Relaxed point defects in BiAuO3 (Pnma)

Each is one defect in a periodic cell, named by the atoms that it adds and removes. Nearby atoms may have rearranged, and its site needn't be the most stable one. Unless it was free, the lattice is the bulk crystal's, which may come from another functional.

One O vacancy (Au16Bi16O47, charge -2), relaxed in r2SCAN+rVV10:
79
Lattice="0 0 -11.1803 7.4577 6.935 -5.5901 7.4577 -6.935 -5.5901" pbc="T T T"
O 14.065 0.341 -20.64
Au 11.158 -3.457 -19.449
O 10.614 1.736 -18.705
O 12.09 -0.298 -17.831
Bi 10.595 -1.765 -16.74
Bi 11.849 1.735 -16.678
O 8 -1.733 -15.935
O 8.001 5.203 -15.937
O 10.243 -3.81 -15.664
O 10.222 0.387 -15.705
O 10.22 3.076 -15.703
O 6.569 0.328 -15.069
O 14.012 0.346 -15.062
O 6.575 3.143 -15.066
O 6.611 -3.804 -15.046
O 11.87 -1.55 -14.978
Bi 8.23 -5.199 -14.134
Bi 8.216 1.734 -14.117
Au 11.205 0.041 -13.995
Au 11.203 3.427 -13.995
Bi 6.799 -1.74 -13.927
Au 3.699 -0.012 -13.86
Bi 6.799 5.214 -13.929
O 8.403 -0.34 -12.99
O 3.155 1.734 -12.973
O 10.587 1.733 -13.012
O 8.399 3.811 -12.991
O 8.389 -3.135 -12.948
O 12.11 -0.397 -12.253
O 4.641 -3.167 -12.243
O 4.695 3.8 -12.152
O 6.93 -5.199 -12.123
O 4.693 -0.331 -12.15
O 6.95 1.736 -12.139
Bi 10.523 -1.829 -11.288
Au 7.464 3.472 -11.25
Au 7.448 -6.927 -11.224
Au 7.447 -3.472 -11.223
Bi 3.139 -1.708 -11.152
Au 7.466 0.001 -11.249
Bi 11.828 1.735 -11.098
Bi 4.395 1.735 -10.904
O 7.973 -1.733 -10.34
O 7.973 5.205 -10.34
O 10.289 0.309 -10.166
O 10.285 3.162 -10.163
O 2.787 0.341 -10.09
O 10.192 -3.806 -9.985
O 6.559 -3.807 -9.468
O 6.513 0.329 -9.526
O 6.519 3.142 -9.524
O 4.407 -1.914 -9.382
O 11.72 -1.756 -9.227
Bi 8.19 -5.2 -8.523
Bi 8.123 1.733 -8.54
Bi 6.671 -1.74 -8.381
Au 11.17 -0.004 -8.39
Au 11.173 3.473 -8.391
Bi 6.671 5.213 -8.381
Au 3.641 0.26 -8.227
Au 3.647 3.209 -8.213
O 8.321 -3.131 -7.408
O 0.936 -0.331 -7.357
O 8.332 -0.288 -7.419
O 8.325 3.756 -7.423
O 4.656 -3.07 -6.666
O 6.914 -5.201 -6.518
O 6.891 1.734 -6.495
O 4.559 -0.067 -6.443
O 4.569 3.542 -6.434
Bi 3.063 -1.64 -5.7
Au 7.473 -0.002 -5.651
Au 7.473 3.471 -5.651
Au 7.465 -3.467 -5.646
Bi 4.567 1.735 -5.134
O 2.739 0.334 -4.398
O 4.265 -1.71 -3.639
O 0.869 -0.336 -1.816
Au 0.007 0.001 -0.057

One O vacancy (Au16Bi16O47, charge +1, atomic moments summing to 0.8 μB), relaxed in r2SCAN+rVV10:
79
Lattice="0 0 -11.1803 7.4577 6.935 -5.5901 7.4577 -6.935 -5.5901" pbc="T T T"
O 14.079 0.332 -20.644
Au 11.176 -3.467 -19.532
Au 11.194 0.006 -19.539
Au 11.175 3.466 -19.543
O 10.642 1.735 -18.659
O 12.104 -0.321 -17.793
Bi 10.507 -1.717 -16.841
Au 7.481 -3.453 -16.748
Bi 11.905 1.737 -16.655
O 7.992 -1.707 -15.876
O 7.991 5.187 -15.942
O 10.291 -3.779 -15.689
O 10.307 0.345 -15.701
O 10.285 3.141 -15.696
O 14.003 0.351 -15.12
O 6.598 3.088 -15.051
O 6.476 0.293 -15.029
O 6.68 -3.748 -14.926
O 11.713 -1.723 -14.826
Bi 8.171 -5.359 -14.137
Bi 8.168 1.706 -14.079
Au 11.183 -3.453 -13.933
Bi 6.618 -1.645 -13.913
Au 11.192 0.014 -13.942
Bi 6.792 5.131 -13.923
O 3.155 1.743 -13.059
O 10.643 1.745 -13.059
O 8.375 3.754 -12.976
O 8.349 -0.462 -12.934
O 6.999 -5.185 -12.185
O 4.634 -3.132 -12.212
O 4.644 -0.325 -12.224
O 12.084 -0.309 -12.183
O 4.644 3.789 -12.199
O 6.934 1.703 -12.099
Au 7.483 -3.435 -11.261
Bi 3.05 -1.745 -11.242
Bi 10.516 -1.719 -11.219
Au 7.458 -0.026 -11.186
Au 7.455 3.449 -11.223
Bi 4.418 1.752 -11.06
Bi 11.872 1.75 -11.067
O 7.98 5.199 -10.351
O 7.99 -1.731 -10.279
O 10.264 -3.784 -10.098
O 2.78 0.345 -10.085
O 10.286 0.329 -10.11
O 10.271 3.153 -10.119
O 6.537 0.346 -9.455
O 6.531 3.145 -9.48
O 6.452 -3.775 -9.37
O 4.263 -1.717 -9.246
O 11.732 -1.733 -9.243
Bi 8.117 -5.164 -8.526
Bi 8.14 1.732 -8.506
Au 3.731 -3.456 -8.358
Au 3.733 0.018 -8.353
Bi 6.769 5.213 -8.359
Bi 6.763 -1.717 -8.294
O 3.194 1.75 -7.452
O 0.943 -0.394 -7.409
O 8.34 3.799 -7.392
O 8.339 -3.125 -7.34
O 8.377 -0.304 -7.327
O 4.648 -3.135 -6.61
O 4.646 -0.315 -6.608
O 4.635 3.804 -6.593
O 6.929 -5.184 -6.477
O 6.893 1.727 -6.508
Bi 3.046 -1.728 -5.678
Au 0.021 0.004 -5.668
Au 7.438 0.003 -5.601
Au 7.458 3.452 -5.639
Bi 4.413 1.741 -5.456
O 2.802 0.322 -4.532
O 4.278 -1.724 -3.642
Au 3.69 0.013 -2.769
O 0.885 -0.303 -1.825
Au 0.012 -0.006 -0.064

One O vacancy (Au40Bi40O119), relaxed in r2SCAN+rVV10:
199
Lattice="14.9155 0 0 0 -13.8699 -5.5901 7.4577 6.935 -11.1803" pbc="T T T"
O 10.208 -6.592 -15.672
O 17.729 -6.605 -15.726
O 6.606 -6.606 -15.041
O 13.995 -6.613 -15.025
O 13.975 -3.792 -15.026
O 21.545 -3.765 -14.938
Bi 8.154 -5.349 -14.118
Bi 15.603 -5.199 -14.084
Au 11.197 -6.921 -13.961
Au 18.652 -6.927 -13.979
Au 11.183 -3.456 -13.952
Au 18.632 -3.475 -13.99
Au 11.169 0.004 -13.956
Bi 14.226 -8.664 -13.88
Bi 14.227 -1.726 -13.888
Bi 21.539 -1.676 -13.86
O 10.666 -5.191 -13.06
O 18.103 -5.2 -13.095
O 10.618 1.734 -13.072
O 18.09 1.731 -13.095
O 8.431 -7.327 -13.003
O 8.369 -0.456 -12.957
O 15.831 -7.252 -12.935
O 15.84 -3.137 -12.946
O 15.832 -0.317 -12.943
O 19.566 -3.139 -12.258
O 19.611 -0.338 -12.288
O 12.146 -7.254 -12.234
O 19.569 -7.251 -12.234
O 6.955 -5.24 -12.218
O 12.11 -3.133 -12.212
O 12.085 -0.319 -12.21
O 12.089 3.793 -12.215
O 19.558 3.796 -12.241
O 14.388 -5.192 -12.069
O 6.95 1.703 -12.103
O 14.366 1.734 -12.071
Au 7.529 -3.468 -11.382
Bi 10.517 -8.663 -11.287
Bi 17.973 -8.644 -11.27
Au 7.485 -6.957 -11.268
Bi 17.982 -1.744 -11.271
Bi 10.496 5.197 -11.258
Bi 17.952 5.196 -11.277
Au 14.918 -10.392 -11.185
Au 14.924 -6.927 -11.183
Au 14.936 -3.46 -11.191
Bi 10.496 -1.734 -11.235
Au 7.484 -0.034 -11.201
Au 14.925 0.004 -11.191
Au 7.468 3.444 -11.222
Au 14.911 3.469 -11.189
Bi 11.904 -5.197 -11.067
Bi 19.413 -5.185 -11.078
Bi 11.883 1.736 -11.075
Bi 19.365 1.736 -11.095
O 8.016 -8.676 -10.338
O 15.459 -8.66 -10.296
O 7.988 -1.766 -10.337
O 15.48 -1.726 -10.307
O 7.991 5.179 -10.34
O 15.456 5.204 -10.308
O 10.299 -6.614 -10.165
O 17.786 0.324 -10.154
O 10.267 -10.72 -10.149
O 17.726 -10.712 -10.127
O 17.784 -6.584 -10.135
O 10.29 -3.792 -10.123
O 17.788 -3.78 -10.139
O 10.272 0.32 -10.121
O 10.279 3.147 -10.128
O 17.754 3.14 -10.142
O 6.542 -10.729 -9.458
O 6.525 -6.624 -9.549
O 6.552 0.345 -9.477
O 6.533 3.133 -9.482
O 13.992 -10.709 -9.441
O 14.009 -6.604 -9.434
O 14.02 -3.785 -9.445
O 14.007 0.325 -9.444
O 14.003 3.145 -9.437
O 4.264 -8.664 -9.253
O 11.717 -8.667 -9.269
O 11.729 -1.733 -9.255
O 11.725 5.214 -9.265
O 19.19 5.208 -9.275
O 6.393 -3.847 -9.173
O 19.211 -1.725 -9.247
Bi 15.606 -5.2 -8.472
Bi 8.039 -5.128 -8.55
Bi 8.159 1.662 -8.504
Bi 15.608 1.741 -8.484
Au 3.715 -10.396 -8.372
Au 11.171 -10.402 -8.395
Au 3.736 -6.924 -8.37
Au 11.165 -6.93 -8.392
Au 3.736 -3.457 -8.364
Au 11.187 -3.472 -8.372
Au 11.198 0.006 -8.376
Au 18.66 0.011 -8.38
Au 11.194 3.472 -8.381
Au 18.649 3.473 -8.387
Bi 14.204 -8.664 -8.289
Bi 6.777 -8.648 -8.333
Bi 6.767 -1.829 -8.336
Bi 14.227 -1.729 -8.3
Bi 6.774 5.109 -8.317
O 3.161 -12.128 -7.488
O 10.631 -12.137 -7.507
O 3.184 -5.194 -7.488
O 10.64 -5.2 -7.501
O 10.658 1.741 -7.501
O 18.101 1.744 -7.505
O 8.33 -7.255 -7.368
O 8.358 3.76 -7.373
O 8.345 -10.087 -7.348
O 15.788 -10.069 -7.327
O 15.812 -7.25 -7.31
O 8.41 -3.125 -7.325
O 15.807 -3.148 -7.337
O 8.437 -0.291 -7.314
O 15.82 -0.319 -7.341
O 15.834 3.792 -7.343
O 4.62 -10.082 -6.616
O 12.078 -10.077 -6.644
O 4.628 -7.254 -6.611
O 12.062 -7.265 -6.637
O 4.605 -3.125 -6.591
O 12.089 -3.145 -6.616
O 4.6 -0.314 -6.608
O 12.107 -0.318 -6.63
O 4.649 3.799 -6.639
O 12.122 3.791 -6.639
O 6.876 -12.142 -6.481
O 14.384 -12.134 -6.465
O 6.898 -5.194 -6.475
O 14.341 -5.21 -6.476
O 6.895 1.722 -6.492
O 14.374 1.743 -6.478
Bi 3.022 -8.651 -5.672
Bi 10.454 -8.667 -5.71
Bi 3.013 -1.728 -5.672
Bi 10.472 -1.726 -5.696
Au 7.423 -10.406 -5.602
Au 14.917 -10.397 -5.558
Au 7.436 -6.932 -5.61
Au 14.873 -6.945 -5.577
Au 7.457 -3.464 -5.597
Au 14.888 -3.478 -5.597
Au 7.457 0.002 -5.603
Au 14.899 0.004 -5.596
Au 7.458 3.452 -5.617
Bi 4.398 -12.12 -5.479
Bi 11.849 -12.132 -5.511
Bi 4.41 -5.188 -5.475
Bi 11.834 -5.2 -5.5
Bi 4.411 1.735 -5.48
Bi 11.878 1.735 -5.489
O 7.975 -8.673 -4.728
O 15.433 -8.658 -4.689
O 8.002 -1.729 -4.711
O 15.416 -1.739 -4.715
O 10.252 -10.723 -4.557
O 2.807 -10.705 -4.519
O 2.8 -6.61 -4.526
O 10.219 -6.624 -4.547
O 2.772 -3.798 -4.513
O 10.242 -3.79 -4.542
O 2.795 0.335 -4.518
O 10.265 0.327 -4.543
O 6.524 -3.787 -3.858
O 6.513 0.315 -3.86
O 13.925 -6.652 -3.824
O 6.537 -6.609 -3.85
O 14.001 -3.831 -3.841
O 13.983 0.333 -3.849
O 4.257 -8.66 -3.658
O 11.735 -8.669 -3.684
O 4.239 -1.732 -3.659
O 11.717 -1.736 -3.68
Bi 0.69 -5.204 -2.907
Bi 8.137 -5.197 -2.91
Bi 8.119 1.728 -2.907
Bi 15.589 1.75 -2.9
Au 11.162 -6.932 -2.811
Au 3.701 -3.466 -2.776
Au 11.172 -3.469 -2.8
Au 3.703 0.003 -2.773
Au 11.176 -0.003 -2.797
Bi 6.752 -1.732 -2.715
Bi 14.208 -1.74 -2.719
O 0.922 -3.161 -1.791
O 8.359 -3.14 -1.76
O 0.894 -0.336 -1.791
O 8.347 -0.322 -1.76
O 4.614 -0.314 -1.017
O 12.094 -0.318 -1.047
Au 7.438 -0.001 -0.009
Au 14.921 -0.017 -0.04

One O vacancy (Au16Bi16O47, charge +1, atomic moments summing to 0.8 μB), relaxed in HSE06:
79
Lattice="0 0 -11.1803 7.4577 6.935 -5.5901 7.4577 -6.935 -5.5901" pbc="T T T"
O 14.118 0.343 -20.648
Au 11.176 -3.466 -19.534
Au 11.193 0.008 -19.54
Au 11.179 3.469 -19.544
O 10.693 1.738 -18.682
O 12.057 -0.33 -17.796
Bi 10.524 -1.716 -16.82
Au 7.487 -3.457 -16.742
Bi 11.888 1.737 -16.673
O 7.943 5.187 -15.965
O 7.939 -1.704 -15.904
O 10.336 -3.788 -15.685
O 10.349 0.353 -15.699
O 10.33 3.134 -15.695
O 14.054 0.36 -15.12
O 6.644 3.078 -15.054
O 6.517 0.303 -15.034
O 6.736 -3.75 -14.919
O 11.667 -1.723 -14.803
Bi 8.162 -5.367 -14.115
Bi 8.15 1.709 -14.056
Bi 6.623 -1.625 -13.953
Au 11.186 -3.452 -13.933
Au 11.186 0.01 -13.942
Bi 6.808 5.127 -13.947
O 3.203 1.744 -13.081
O 10.687 1.745 -13.084
O 8.329 3.761 -12.976
O 8.295 -0.489 -12.933
O 7.042 -5.192 -12.163
O 4.588 -3.121 -12.214
O 4.6 -0.333 -12.225
O 12.041 -0.318 -12.189
O 4.598 3.799 -12.202
O 6.983 1.7 -12.078
Au 7.47 -3.447 -11.235
Bi 3.067 -1.742 -11.224
Bi 10.53 -1.717 -11.202
Au 7.457 -0.03 -11.184
Au 7.457 3.446 -11.222
Bi 4.401 1.752 -11.077
Bi 11.856 1.751 -11.087
O 7.932 5.198 -10.377
O 7.943 -1.73 -10.295
O 10.311 -3.795 -10.097
O 10.333 0.34 -10.109
O 2.83 0.356 -10.086
O 10.32 3.144 -10.116
O 6.586 0.358 -9.456
O 6.578 3.135 -9.484
O 6.481 -3.795 -9.36
O 4.216 -1.719 -9.224
O 11.685 -1.732 -9.221
Bi 8.109 -5.167 -8.503
Bi 8.128 1.735 -8.492
Au 3.728 -3.455 -8.357
Au 3.73 0.014 -8.355
Bi 6.781 5.21 -8.379
Bi 6.778 -1.715 -8.312
O 3.247 1.749 -7.481
O 0.896 -0.404 -7.408
O 8.295 3.81 -7.389
O 8.292 -3.115 -7.333
O 8.334 -0.312 -7.326
O 4.601 -3.123 -6.613
O 4.601 -0.325 -6.612
O 4.592 3.816 -6.597
O 6.983 -5.185 -6.453
O 6.939 1.729 -6.492
Bi 3.062 -1.725 -5.658
Au 0.019 0.001 -5.668
Au 7.437 0.008 -5.605
Au 7.459 3.452 -5.64
Bi 4.396 1.741 -5.479
O 2.846 0.334 -4.527
O 4.237 -1.721 -3.622
Au 3.695 0.016 -2.769
O 0.841 -0.315 -1.818
Au 0.017 -0.003 -0.058

One O vacancy (Au16Bi16O47), loosely relaxed in HSE06:
79
Lattice="0 0 -11.1803 7.4577 6.935 -5.5901 7.4577 -6.935 -5.5901" pbc="T T T"
O 14.119 0.347 -20.647
Au 11.179 3.468 -19.552
Au 11.184 -3.462 -19.533
Au 11.201 0.016 -19.54
O 10.709 1.744 -18.677
O 12.069 -0.322 -17.798
Bi 10.523 -1.697 -16.832
Au 7.506 -3.448 -16.728
Bi 11.93 1.756 -16.665
O 7.944 5.181 -15.964
O 7.962 -1.7 -15.884
O 10.346 -3.786 -15.698
O 10.37 0.37 -15.704
O 10.349 3.141 -15.704
O 14.024 0.339 -15.163
O 6.632 3.082 -15.05
O 6.516 0.294 -15.016
O 6.721 -3.751 -14.923
O 11.659 -1.716 -14.804
Bi 8.15 -5.35 -14.103
Bi 8.134 1.696 -14.054
Au 11.18 -3.446 -13.939
Bi 6.639 -1.653 -13.909
Au 11.183 0.017 -13.94
Bi 6.813 5.129 -13.947
O 3.229 1.748 -13.076
O 10.676 1.749 -13.079
O 8.326 3.762 -12.976
O 8.304 -0.474 -12.934
O 6.998 -5.238 -12.22
O 4.592 -3.109 -12.227
O 4.607 -0.338 -12.238
O 12.024 -0.319 -12.185
O 4.611 3.816 -12.207
O 6.981 1.705 -12.076
Au 7.503 -3.449 -11.374
Au 7.473 6.915 -11.286
Bi 3.075 -1.739 -11.232
Bi 10.493 -1.725 -11.196
Au 7.459 -0.031 -11.178
Au 7.458 3.449 -11.219
Bi 11.852 1.75 -11.091
Bi 4.414 1.758 -11.086
O 7.947 5.196 -10.372
O 7.928 -1.745 -10.321
O 10.31 -3.792 -10.091
O 10.325 0.346 -10.101
O 2.859 0.354 -10.101
O 10.313 3.138 -10.119
O 6.58 0.369 -9.462
O 6.579 3.14 -9.482
O 4.229 -1.718 -9.224
O 11.678 -1.727 -9.224
O 6.397 -3.833 -9.145
Bi 8.011 -5.106 -8.537
Bi 8.123 1.693 -8.485
Au 3.729 -3.452 -8.356
Au 3.75 0.018 -8.364
Bi 6.788 5.216 -8.375
Bi 6.77 -1.821 -8.329
O 3.255 1.75 -7.492
O 0.929 -0.414 -7.424
O 8.294 3.799 -7.382
O 8.356 -3.091 -7.295
O 8.38 -0.289 -7.294
O 4.589 -3.116 -6.603
O 4.59 -0.322 -6.607
O 4.572 3.823 -6.598
O 6.926 1.724 -6.485
O 6.992 -5.18 -6.427
Bi 3.057 -1.722 -5.66
Au 7.445 0.007 -5.596
Au 7.455 3.447 -5.638
Bi 4.39 1.742 -5.481
O 2.848 0.342 -4.536
O 4.225 -1.719 -3.63
Au 3.695 0.023 -2.777
O 0.825 -0.327 -1.819
Au 0.016 -0.005 -0.058

One O vacancy (Au16Bi16O47, charge +2), loosely relaxed in HSE06:
79
Lattice="0 0 -11.1803 7.4577 6.935 -5.5901 7.4577 -6.935 -5.5901" pbc="T T T"
O 14.097 0.33 -20.638
Au 11.188 3.462 -19.563
O 10.691 1.73 -18.71
O 12.047 -0.341 -17.824
Bi 10.516 -1.722 -16.844
Au 7.481 -3.462 -16.722
Bi 11.859 1.729 -16.701
O 7.923 -1.704 -15.885
O 7.945 5.18 -15.928
O 10.328 -3.791 -15.699
O 10.333 0.345 -15.722
O 10.316 3.12 -15.715
O 14.08 0.39 -15.062
O 6.507 0.307 -15.018
O 6.655 3.068 -15.026
O 6.78 -3.763 -14.88
O 11.682 -1.723 -14.834
Bi 8.19 -5.401 -14.144
Au 11.196 -3.451 -13.959
Bi 6.609 -1.619 -13.954
Au 11.193 0.011 -13.977
Bi 8.149 1.722 -14.022
Bi 6.784 5.122 -13.919
O 3.165 1.736 -13.113
O 10.688 1.741 -13.113
O 8.326 3.761 -12.956
O 8.298 -0.554 -12.878
O 4.585 -3.129 -12.225
O 4.595 -0.33 -12.239
O 12.061 -0.317 -12.228
O 4.577 3.787 -12.239
O 7.15 -5.108 -12.071
O 6.995 1.686 -12.048
Au 7.484 -6.901 -11.212
Bi 3.063 -1.75 -11.245
Bi 10.583 -1.703 -11.246
Au 7.448 3.45 -11.204
Au 7.53 -3.396 -11.14
Au 7.451 -0.042 -11.15
Bi 4.384 1.748 -11.096
Bi 11.853 1.758 -11.115
O 7.903 5.207 -10.364
O 7.969 -1.712 -10.218
O 10.307 -3.797 -10.147
O 10.346 0.33 -10.148
O 2.81 0.368 -10.097
O 10.326 3.141 -10.134
O 6.468 -3.724 -9.556
O 6.576 3.141 -9.461
O 6.581 0.367 -9.423
O 4.196 -1.715 -9.243
O 11.693 -1.743 -9.246
Bi 8.122 1.753 -8.466
Bi 8.165 -5.231 -8.432
Au 3.724 -3.458 -8.385
Au 11.155 -3.473 -8.389
Au 3.72 0.018 -8.372
Au 11.193 -0.002 -8.389
Bi 6.772 5.204 -8.357
Bi 6.747 -1.665 -8.25
O 3.242 1.757 -7.496
O 0.861 -0.388 -7.374
O 8.288 3.819 -7.365
O 8.228 -3.133 -7.34
O 8.319 -0.325 -7.306
O 4.595 -3.121 -6.643
O 4.598 -0.335 -6.636
O 4.625 3.817 -6.631
O 6.945 1.732 -6.468
O 7.001 -5.201 -6.425
Bi 3.053 -1.73 -5.674
Au 7.433 0.011 -5.583
Au 7.46 3.453 -5.613
Au 7.473 6.914 -5.624
Bi 4.393 1.739 -5.501
O 2.835 0.333 -4.536
O 4.245 -1.725 -3.641
Au 3.694 0.007 -2.788
O 0.881 -0.313 -1.785

One interstitial H atom (Au16Bi16HO48, charge -1), loosely relaxed in r2SCAN+rVV10:
81
Lattice="0 0 -11.1803 7.4577 6.935 -5.5901 7.4577 -6.935 -5.5901" pbc="T T T"
O 13.99 0.31 -20.803
Au 11.167 -3.483 -19.488
Au 11.177 -0.005 -19.503
O 10.672 1.741 -18.625
O 12.107 -0.332 -17.775
Bi 10.443 -1.706 -16.772
Au 7.518 -3.373 -16.725
Au 7.485 0.105 -16.634
Bi 11.956 1.73 -16.634
O 8.078 5.187 -15.902
O 10.389 0.367 -15.697
O 10.318 3.137 -15.693
O 10.255 -3.802 -15.641
O 8.231 -1.395 -15.565
O 14.029 0.293 -15.149
O 6.566 3.187 -15.034
O 6.589 -3.699 -14.944
O 6.479 0.457 -14.936
O 11.705 -1.742 -14.795
Bi 8.156 -5.146 -14.194
Bi 8.148 1.751 -14.036
Au 3.766 -3.469 -13.932
Au 3.751 -0.011 -13.918
Au 11.187 -0.005 -13.91
Bi 6.778 5.24 -13.943
Bi 6.873 -1.685 -13.845
O 3.181 1.712 -13.024
O 10.652 1.735 -13.036
O 8.342 3.802 -12.958
O 8.451 -3.122 -12.911
O 8.433 -0.28 -12.82
O 4.681 -3.133 -12.193
O 4.659 -0.303 -12.161
O 4.616 3.78 -12.153
O 6.961 -5.196 -12.135
O 11.975 -0.375 -12.119
O 6.905 1.727 -12.037
Au 7.474 -3.472 -11.198
Bi 10.436 -1.765 -11.209
Bi 3.086 -1.749 -11.234
Au 7.467 3.461 -11.203
Au 7.451 0.008 -11.112
Bi 4.411 1.745 -11.025
Bi 11.842 1.688 -11.017
O 8.028 5.196 -10.362
O 7.976 -1.746 -10.251
O 2.818 0.312 -10.081
O 10.239 0.331 -10.061
O 10.29 3.14 -10.085
O 10.247 -3.84 -10.05
O 6.543 -3.832 -9.461
O 6.537 0.305 -9.351
O 6.589 3.129 -9.446
O 4.298 -1.741 -9.221
O 11.682 -1.748 -9.208
Bi 8.179 -5.246 -8.602
Bi 8.145 1.681 -8.438
Bi 6.816 5.177 -8.374
Au 3.748 -3.476 -8.342
Au 3.74 -0.009 -8.333
Au 3.725 3.458 -8.312
Bi 6.804 -1.801 -8.196
O 0.929 -0.32 -7.465
O 8.369 -3.239 -7.396
O 3.179 1.718 -7.446
O 8.365 3.753 -7.367
O 8.392 -0.337 -7.193
O 6.629 -5.647 -6.94
O 4.67 -3.158 -6.599
O 4.665 -0.326 -6.585
O 4.61 3.783 -6.552
O 6.852 1.75 -6.483
H 6.826 -4.767 -6.408
Au 7.436 6.79 -5.764
Au 0.037 -0.015 -5.699
Bi 3.097 -1.748 -5.639
Au 7.464 3.469 -5.612
Bi 4.426 1.736 -5.431
O 2.828 0.295 -4.49
O 4.304 -1.736 -3.641
O 1.02 -0.456 -1.864

One interstitial H atom (Au16Bi16HO48, atomic moments summing to 0.9 μB), loosely relaxed in r2SCAN+rVV10:
81
Lattice="0 0 -11.1803 7.4577 6.935 -5.5901 7.4577 -6.935 -5.5901" pbc="T T T"
O 13.986 0.329 -20.772
Au 11.175 -0.015 -19.491
O 10.663 1.728 -18.609
O 12.138 -0.332 -17.772
Bi 10.545 -1.712 -16.791
Au 7.618 -3.273 -16.742
Au 7.472 0.089 -16.676
Bi 11.946 1.739 -16.617
O 8.057 5.207 -15.917
O 10.374 0.343 -15.685
O 10.324 3.139 -15.667
O 10.277 -3.803 -15.65
O 8.162 -1.471 -15.648
O 14.055 0.303 -15.133
O 6.639 -3.67 -15.017
O 6.49 0.419 -14.959
O 6.564 3.179 -15.047
O 11.726 -1.746 -14.784
Bi 8.172 -5.163 -14.175
Bi 8.15 1.756 -14.06
Au 3.746 -3.478 -13.914
Au 3.743 -0.017 -13.902
Au 11.184 -0.012 -13.899
Au 3.723 3.446 -13.892
Bi 6.778 5.233 -13.942
Bi 6.813 -1.694 -13.825
O 3.191 1.71 -13.011
O 10.639 1.726 -13.026
O 8.348 3.802 -12.968
O 8.423 -3.131 -12.93
O 8.415 -0.298 -12.874
O 4.682 -3.145 -12.184
O 4.668 -0.322 -12.155
O 4.656 3.777 -12.155
O 6.954 -5.201 -12.136
O 11.98 -0.371 -12.108
O 6.913 1.725 -12.063
Au 7.475 -3.481 -11.207
Bi 10.446 -1.78 -11.2
Bi 3.086 -1.747 -11.211
Au 7.459 0.004 -11.15
Au 7.471 3.458 -11.215
Bi 4.431 1.73 -11.015
Bi 11.799 1.676 -10.991
O 8.023 5.194 -10.367
O 7.975 -1.748 -10.281
O 2.828 0.308 -10.069
O 10.256 3.133 -10.059
O 10.243 -3.845 -10.033
O 10.213 0.312 -10.037
O 6.559 -3.832 -9.463
O 6.585 3.125 -9.459
O 6.543 0.301 -9.392
O 11.689 -1.753 -9.205
O 4.304 -1.745 -9.196
Bi 8.196 -5.258 -8.608
Bi 8.156 1.695 -8.462
Bi 6.818 5.169 -8.375
Au 3.756 -3.482 -8.315
Bi 6.794 -1.771 -8.259
Au 3.739 -0.011 -8.316
Au 3.728 3.451 -8.308
O 0.927 -0.318 -7.46
O 8.399 -3.207 -7.41
O 3.168 1.717 -7.441
O 8.368 3.767 -7.374
O 8.365 -0.335 -7.239
O 6.625 -5.577 -6.893
O 4.668 -3.176 -6.563
O 4.659 -0.326 -6.566
O 6.868 1.752 -6.482
O 4.61 3.77 -6.546
H 6.732 -4.686 -6.416
Au 0.041 -0.012 -5.696
Au 7.425 6.833 -5.738
Bi 3.09 -1.754 -5.622
Au 7.466 3.476 -5.618
Bi 4.422 1.73 -5.417
O 2.806 0.299 -4.462
O 4.287 -1.746 -3.624
O 0.988 -0.414 -1.848
